Relaxed structures from a DFT study of an O vacancy near the interface of orthorhombic Hf0.5Zr0.5O2(100) on amorphous Al2O3

They can include metastable forms and reference structures, such as a clean host or a free molecule. Learned potentials proposed many of the starting structures, and made any amorphous part.

A reaction's end (Al54HHf25O180Zr25, charge +1), relaxed in HSE06:
285
Lattice="11.3069 0 0 0.0483 11.343 0 0 0 24.4208" pbc="T T T"
O 6.204 1.592 0.104
O 7.104 3.964 0.076
O 3.618 8.175 0.114
O 7.533 8.668 0.094
O 4.479 10.774 0.089
O 1.391 3.389 0.181
O 4.695 4.488 0.225
O 8.626 6.104 0.171
O 10.069 10.074 0.388
O 8.943 2.181 0.464
O 11.131 6.456 0.515
O 1.794 10.989 0.524
Zr 6.401 11.107 0.938
Zr 4.141 6.38 1.046
Zr 1.903 1.63 1.139
Zr 8.861 4.255 1.149
Zr 11.091 8.311 1.222
Hf 1.071 5.063 1.416
Hf 9.855 0.62 1.547
Hf 5.532 3.042 1.463
Hf 7.544 7.215 1.496
Hf 3.234 9.732 1.454
O 3.769 1.826 1.814
O 8.143 10.959 1.96
O 10.639 4.049 2.078
O 1.521 8.616 2.073
O 5.914 6.195 2.233
O 9.437 7.932 2.417
O 0.399 1.152 2.493
O 2.785 5.654 2.521
O 5.068 10.226 2.465
O 7.294 3.423 2.571
O 6.044 1.224 2.71
O 3.838 8.013 2.735
O 1.611 3.41 2.796
O 8.354 5.678 2.797
O 10.535 10.308 2.876
O 0.365 6.423 3.097
O 7.083 8.557 3.094
O 2.631 10.961 3.114
O 9.379 1.788 3.201
O 4.868 3.962 3.214
Zr 4.329 0.648 3.715
Zr 8.773 9.665 3.695
Zr 11.13 2.901 3.776
Zr 2.094 7.44 3.779
Zr 6.574 5.139 3.854
Hf 7.544 1.856 4.072
Hf 3.059 4.097 4.109
Hf 9.869 6.383 4.07
Hf 5.31 8.663 4.078
Hf 0.787 10.907 4.098
O 3.178 2.037 4.638
O 7.722 11.129 4.633
O 10.004 4.355 4.673
O 5.439 6.63 4.704
O 0.942 8.874 4.657
O 0.14 1.296 5.13
O 2.401 5.84 5.122
O 9.205 8.117 5.086
O 4.681 10.404 5.118
O 6.926 3.55 5.186
O 5.798 1.31 5.373
O 1.302 3.562 5.414
O 8.085 5.845 5.384
O 3.544 8.138 5.384
O 10.376 10.384 5.455
O 8.838 2.05 5.824
O 4.335 4.319 5.84
O 11.118 6.594 5.812
O 6.616 8.876 5.8
O 2.083 11.109 5.836
Zr 1.936 1.799 6.399
Zr 8.731 4.098 6.403
Zr 4.212 6.379 6.394
Zr 10.994 8.644 6.397
Zr 6.497 10.912 6.376
Hf 9.967 0.631 6.724
Hf 5.475 2.888 6.732
Hf 0.948 5.161 6.716
Hf 7.745 7.438 6.704
Hf 3.245 9.713 6.736
O 3.764 1.737 7.31
O 10.559 4.021 7.317
O 6.06 6.292 7.257
O 1.513 8.621 7.317
O 8.297 10.844 7.316
O 0.44 1.131 7.744
O 2.71 5.692 7.704
O 7.239 3.433 7.758
O 9.502 7.974 7.761
O 5.035 10.224 7.8
O 6.126 1.171 8.033
O 8.425 5.692 7.998
O 3.883 7.979 8.004
O 1.591 3.411 8.053
O 10.62 10.222 8.056
O 9.388 1.806 8.48
O 4.885 4.005 8.486
O 0.362 6.322 8.462
O 7.151 8.541 8.466
O 2.679 10.822 8.515
Zr 4.378 0.595 9.037
Zr 11.088 2.894 9.036
Zr 6.593 5.187 9.003
Zr 2.11 7.398 8.995
Zr 8.82 9.73 9.071
Hf 9.858 6.418 9.338
Hf 0.811 10.82 9.303
Hf 7.575 1.895 9.391
Hf 3.083 4.016 9.355
Hf 5.358 8.597 9.4
O 5.345 6.559 9.826
O 3.188 1.98 9.937
O 0.914 8.806 9.946
O 10.078 4.414 10.018
O 7.734 11.211 9.972
O 2.43 5.744 10.23
O 0.161 1.209 10.31
O 7.018 3.632 10.342
O 9.279 8.142 10.424
O 4.733 10.355 10.524
O 8.041 5.931 10.556
O 5.738 1.377 10.712
O 1.292 3.488 10.712
O 3.497 8.085 10.669
O 10.346 10.431 10.672
O 6.775 8.925 11.034
O 8.884 2.099 11.136
O 4.336 4.243 11.237
O 11.066 6.648 11.226
O 2.071 10.931 11.218
Zr 1.881 1.576 11.513
Zr 4.049 6.283 11.621
Zr 11.038 8.73 11.636
Zr 8.598 4.211 11.651
Zr 6.531 10.897 11.689
Hf 0.755 5.054 11.88
Hf 7.826 7.436 11.957
Hf 10.014 0.725 12.059
Hf 3.39 9.564 12.123
Hf 5.311 2.744 12.242
O 5.865 6.832 12.318
O 8.461 10.793 12.645
O 10.413 4.139 12.669
O 2.281 5.988 12.702
O 3.398 1.971 12.767
O 1.432 8.608 12.831
O 0.393 1.648 12.908
O 7.098 3.4 12.97
O 8.285 5.765 13.12
O 6.104 0.908 13.206
O 9.51 8.187 13.203
O 5.23 9.77 13.197
O 10.929 10.368 13.304
O 3.778 7.716 13.424
H 7.238 8.126 13.765
O 9.447 1.968 13.867
Al 10.968 2.987 13.941
O 1.345 3.903 13.862
Al 5.57 7.737 13.872
O 2.882 10.443 13.91
Al 9.265 9.885 14.01
O 4.393 3.79 14.125
Al 2.079 7.168 14.07
Al 2.857 2.917 14.175
Al 7.942 2.711 14.34
Al 1.211 9.911 14.254
O 0.265 6.405 14.498
Al 6.505 0.247 14.796
Al 7.658 5.691 14.771
O 5.905 6.048 14.775
Al 10.119 7.378 14.775
Al 4.267 9.937 14.99
Al 4.444 5.15 15.208
O 7.962 10.485 15.166
O 2.739 5.804 15.315
O 1.643 8.425 15.321
O 8.132 4.108 15.412
Al 0.958 4.976 15.403
O 7.091 1.731 15.46
O 5.358 8.507 15.463
O 10.192 9.046 15.466
O 2.279 2.174 15.558
O 10.819 3.854 15.588
O 8.84 6.643 15.723
O 0.829 10.985 15.678
O 5.169 11.27 15.786
Al 1.66 0.949 16.532
O 3.313 9.914 16.516
Al 9.394 3.932 16.682
Al 11.123 9.961 16.676
Al 8.287 10.25 16.912
O 4.428 4.871 16.954
Al 6.144 8.126 17.008
Al 2.288 8.625 16.974
Al 7.361 1.939 17.161
O 1.179 5.223 17.226
O 9.107 2.281 17.313
O 7.873 8.607 17.33
O 6.652 6.43 17.425
Al 2.925 5.633 17.532
O 9.862 10.859 17.46
Al 4.39 10.995 17.474
O 7.338 0.232 17.698
Al 8.565 6.867 17.689
O 2.822 0.64 17.831
O 0.471 1.355 17.794
O 6.474 3.21 17.791
O 3.138 7.35 17.786
Al 5.94 4.826 17.897
O 0.818 9.163 17.872
O 5.365 9.393 17.936
O 9.043 5.072 17.976
O 10.353 7.165 18.247
Al 10.108 1.143 18.288
Al 0.213 5.847 18.589
O 5.105 0.323 18.964
Al 1.671 1.069 19.18
O 3.131 5.322 19.331
Al 0.08 8.318 19.328
Al 6.92 0.091 19.421
O 1.237 6.97 19.49
Al 5.028 9.182 19.62
O 5.883 4.897 19.663
O 8.005 6.785 19.71
O 10.22 2.123 19.805
O 1.702 2.824 19.767
O 10.872 4.732 19.786
Al 3.079 7.222 19.788
O 8.833 0.182 19.945
O 5.02 7.447 19.878
O 3.253 9.172 19.857
Al 9.065 5.125 19.967
O 0.554 11.174 20
O 9.857 8.888 20.149
O 6.843 1.614 20.333
O 8.131 3.697 20.316
Al 3.076 3.858 20.273
Al 6.331 6.419 20.338
O 6.429 10.027 20.347
Al 4.474 1.058 20.425
O 4.474 2.815 20.355
Al 0.111 3.202 20.426
O 2.8 0.512 20.487
Al 6.295 3.359 20.511
Al 8.619 1.978 20.634
Al 2.08 10.22 20.749
Al 10.272 10.578 20.664
O 0.847 8.921 20.982
Al 8.92 7.69 21.148
O 9.329 5.988 21.572
O 3.051 7.16 21.814
O 5.013 0.291 21.959
O 2.524 4.288 21.954
O 7.748 8.704 22.028
O 0.226 2.767 22.138
O 6.434 6.236 22.078
Al 6.327 10.293 22.102
O 6.264 3.501 22.311
O 8.75 2.05 22.4
Al 0.274 8.11 22.421
O 2.792 10.091 22.422
O 10.287 10.559 22.415
O 0.472 6.353 22.452
O 5.305 8.885 22.547
Al 2.131 5.898 22.651
Al 3.604 8.549 22.804
Al 1.798 2.978 22.934
O 9.868 7.98 22.906
Al 3.649 0.14 23.095
Al 6.597 7.769 23.102
Al 10.063 5.997 23.299
O 2.728 1.591 23.398
Al 7.335 2.483 23.438
Al 10.189 2.471 23.416
Al 6.061 4.971 23.414
Al 8.841 9.573 23.409
O 7.422 10.861 23.396
O 10.033 4.222 23.788
O 0.805 8.94 23.843
Al 0.231 10.677 23.828
O 11.124 1.096 24.243
O 5.919 6.679 24.33
O 2.419 5.826 24.38

A reaction's end (Al54HHf25O180Zr25, charge +1), relaxed in HSE06:
285
Lattice="11.3069 0 0 0.0483 11.343 0 0 0 24.4208" pbc="T T T"
O 6.202 1.598 0.101
O 7.105 3.965 0.068
O 3.618 8.177 0.119
O 7.54 8.669 0.099
O 4.478 10.782 0.095
O 1.385 3.391 0.178
O 4.697 4.494 0.229
O 8.626 6.105 0.171
O 10.072 10.076 0.393
O 8.959 2.186 0.482
O 11.131 6.458 0.52
O 1.795 10.991 0.53
Zr 6.404 11.112 0.936
Zr 4.141 6.383 1.05
Zr 1.903 1.634 1.137
Zr 8.863 4.254 1.147
Zr 11.094 8.314 1.225
Hf 1.071 5.065 1.418
Hf 9.859 0.621 1.549
Hf 5.531 3.045 1.463
Hf 7.547 7.214 1.498
Hf 3.236 9.735 1.456
O 3.768 1.829 1.814
O 8.146 10.962 1.964
O 10.639 4.055 2.083
O 1.524 8.617 2.079
O 5.915 6.197 2.237
O 9.44 7.931 2.423
O 0.403 1.153 2.497
O 2.786 5.655 2.526
O 5.072 10.226 2.467
O 7.294 3.424 2.569
O 6.045 1.226 2.708
O 3.841 8.013 2.737
O 1.614 3.411 2.795
O 8.355 5.677 2.797
O 10.54 10.305 2.879
O 0.368 6.423 3.102
O 7.086 8.556 3.098
O 2.635 10.959 3.119
O 9.384 1.787 3.208
O 4.868 3.963 3.215
Zr 4.33 0.648 3.714
Zr 8.775 9.667 3.694
Zr 11.134 2.902 3.775
Zr 2.097 7.439 3.781
Zr 6.575 5.14 3.854
Hf 7.546 1.855 4.069
Hf 3.059 4.098 4.111
Hf 9.87 6.385 4.069
Hf 5.312 8.662 4.077
Hf 0.79 10.908 4.1
O 3.179 2.038 4.638
O 7.722 11.129 4.634
O 10.005 4.355 4.674
O 5.439 6.629 4.708
O 0.943 8.873 4.662
O 0.143 1.297 5.133
O 2.404 5.841 5.129
O 9.208 8.119 5.091
O 4.683 10.402 5.118
O 6.929 3.548 5.186
O 5.8 1.308 5.372
O 1.302 3.564 5.414
O 8.085 5.848 5.38
O 3.545 8.137 5.384
O 10.377 10.385 5.455
O 8.841 2.049 5.825
O 4.337 4.317 5.842
O 11.116 6.592 5.816
O 6.619 8.876 5.802
O 2.084 11.108 5.838
Zr 1.936 1.801 6.399
Zr 8.739 4.096 6.392
Zr 4.211 6.378 6.396
Zr 10.996 8.644 6.394
Zr 6.501 10.912 6.376
Hf 9.97 0.634 6.724
Hf 5.473 2.882 6.73
Hf 0.943 5.159 6.723
Hf 7.75 7.441 6.702
Hf 3.25 9.713 6.733
O 3.766 1.734 7.306
O 10.559 4.007 7.319
O 6.068 6.291 7.257
O 1.517 8.614 7.314
O 8.304 10.851 7.313
O 0.443 1.131 7.748
O 2.708 5.69 7.712
O 7.246 3.427 7.758
O 9.503 7.979 7.769
O 5.038 10.22 7.794
O 6.127 1.166 8.035
O 8.446 5.685 7.985
O 3.889 7.968 8
O 1.586 3.408 8.052
O 10.634 10.222 8.052
O 9.384 1.794 8.492
O 4.887 4 8.481
O 0.353 6.327 8.465
O 7.162 8.551 8.47
O 2.681 10.81 8.512
Zr 4.378 0.587 9.039
Zr 11.089 2.89 9.04
Zr 6.629 5.159 8.965
Zr 2.103 7.407 8.981
Zr 8.841 9.736 9.065
Hf 0.816 10.829 9.306
Hf 7.57 1.865 9.408
Hf 3.087 4.001 9.355
Hf 9.846 6.442 9.357
Hf 5.368 8.604 9.393
O 5.364 6.541 9.819
O 3.169 1.962 9.922
O 10.107 4.43 10.042
O 0.914 8.809 9.953
O 7.71 11.169 9.984
O 2.393 5.739 10.234
O 0.162 1.213 10.314
O 6.991 3.616 10.346
O 9.288 8.183 10.442
O 8.035 5.94 10.539
O 4.728 10.343 10.503
O 5.725 1.357 10.72
O 1.286 3.477 10.712
O 3.488 8.063 10.66
O 10.359 10.448 10.675
O 8.874 2.092 11.136
O 6.678 8.823 11.082
O 4.251 4.21 11.222
H 5.969 6.442 11.15
O 11.041 6.661 11.238
O 2.071 10.928 11.217
Zr 1.879 1.573 11.521
Zr 8.578 4.224 11.642
Zr 3.888 6.249 11.647
Zr 11.048 8.745 11.643
Zr 6.508 10.865 11.723
Hf 0.686 5.029 11.863
Hf 10.003 0.725 12.068
Hf 7.893 7.461 12.07
Hf 3.396 9.565 12.117
Hf 5.318 2.757 12.228
O 5.929 6.41 12.159
O 8.463 10.759 12.638
O 10.395 4.108 12.67
O 2.197 5.998 12.719
O 3.408 1.953 12.764
O 1.456 8.593 12.844
O 0.385 1.637 12.918
O 7.093 3.431 12.963
O 8.373 5.753 13.121
O 6.173 0.949 13.205
O 5.171 9.914 13.181
O 3.904 7.652 13.341
O 9.526 8.192 13.253
O 10.93 10.357 13.314
O 9.428 1.964 13.881
O 1.333 3.893 13.863
Al 5.75 7.729 13.896
O 2.867 10.431 13.912
Al 10.957 2.976 13.956
Al 9.25 9.887 14.034
O 4.376 3.807 14.096
Al 2.078 7.173 14.089
Al 2.855 2.915 14.16
Al 7.927 2.741 14.342
Al 1.207 9.911 14.266
O 0.265 6.421 14.536
Al 6.516 0.289 14.808
Al 7.667 5.757 14.75
O 5.895 6.024 14.763
Al 10.133 7.396 14.827
Al 4.277 9.968 14.978
Al 4.435 5.151 15.201
O 7.979 10.539 15.189
O 2.737 5.815 15.298
O 1.666 8.43 15.329
O 8.118 4.152 15.396
Al 0.956 4.979 15.407
O 5.357 8.532 15.448
O 7.07 1.78 15.48
O 10.194 9.071 15.502
O 2.309 2.171 15.553
O 10.813 3.866 15.59
O 0.835 10.993 15.69
O 8.866 6.64 15.764
O 5.178 11.294 15.79
Al 1.693 0.951 16.529
O 3.319 9.936 16.512
Al 9.372 3.985 16.661
Al 11.129 9.988 16.703
Al 8.298 10.282 16.931
O 4.424 4.877 16.95
Al 6.152 8.153 16.994
Al 2.304 8.643 16.984
Al 7.359 1.967 17.179
O 1.188 5.224 17.23
O 9.108 2.324 17.284
O 7.881 8.636 17.336
O 6.646 6.459 17.421
Al 2.929 5.638 17.547
O 9.874 10.901 17.489
Al 4.403 11.007 17.477
O 7.357 0.263 17.726
Al 8.563 6.885 17.705
O 2.836 0.646 17.841
O 0.505 1.39 17.78
O 6.474 3.232 17.822
O 3.141 7.356 17.791
Al 5.941 4.852 17.894
O 0.826 9.17 17.881
O 5.365 9.403 17.932
O 9.02 5.085 17.99
Al 10.142 1.213 18.221
O 10.359 7.165 18.259
Al 0.219 5.846 18.597
O 5.112 0.324 18.969
Al 1.686 1.073 19.187
O 3.133 5.326 19.34
Al 0.088 8.319 19.339
Al 6.926 0.09 19.447
O 1.241 6.968 19.499
Al 5.019 9.191 19.616
O 5.887 4.921 19.662
O 8.001 6.804 19.712
O 10.2 2.095 19.788
O 1.693 2.823 19.776
O 10.864 4.717 19.777
Al 3.08 7.228 19.798
O 5.011 7.459 19.887
O 3.245 9.179 19.853
O 8.772 0.156 20.048
Al 9.059 5.125 19.964
O 0.56 11.182 20.005
O 9.865 8.894 20.152
O 6.816 1.627 20.342
O 4.468 2.827 20.349
O 8.133 3.691 20.32
Al 3.065 3.861 20.28
Al 6.329 6.439 20.343
Al 4.491 1.07 20.431
Al 0.092 3.184 20.42
O 6.412 10.021 20.354
O 2.812 0.518 20.495
Al 6.29 3.375 20.495
Al 8.6 1.96 20.646
Al 10.264 10.591 20.67
Al 2.08 10.228 20.753
O 0.856 8.921 20.987
Al 8.922 7.698 21.148
O 9.331 5.993 21.566
O 3.053 7.162 21.821
O 5.021 0.299 21.968
O 2.513 4.288 21.959
O 7.752 8.714 22.032
O 0.21 2.757 22.133
O 6.44 6.249 22.082
Al 6.332 10.294 22.107
O 6.248 3.519 22.301
O 8.736 2.057 22.411
Al 0.275 8.115 22.425
O 2.796 10.094 22.426
O 10.302 10.556 22.422
O 0.472 6.357 22.456
O 5.309 8.891 22.562
Al 2.129 5.9 22.656
Al 3.607 8.551 22.809
Al 1.784 2.975 22.929
O 9.869 7.981 22.909
Al 3.652 0.145 23.096
Al 6.603 7.776 23.109
Al 10.062 6.001 23.297
O 2.722 1.592 23.398
Al 7.307 2.496 23.418
Al 10.18 2.471 23.425
Al 6.06 4.982 23.414
Al 8.846 9.577 23.412
O 7.425 10.862 23.405
O 10.034 4.225 23.788
O 0.809 8.94 23.85
Al 0.237 10.678 23.832
O 11.127 1.097 24.246
O 5.92 6.684 24.334
O 2.419 5.829 24.385
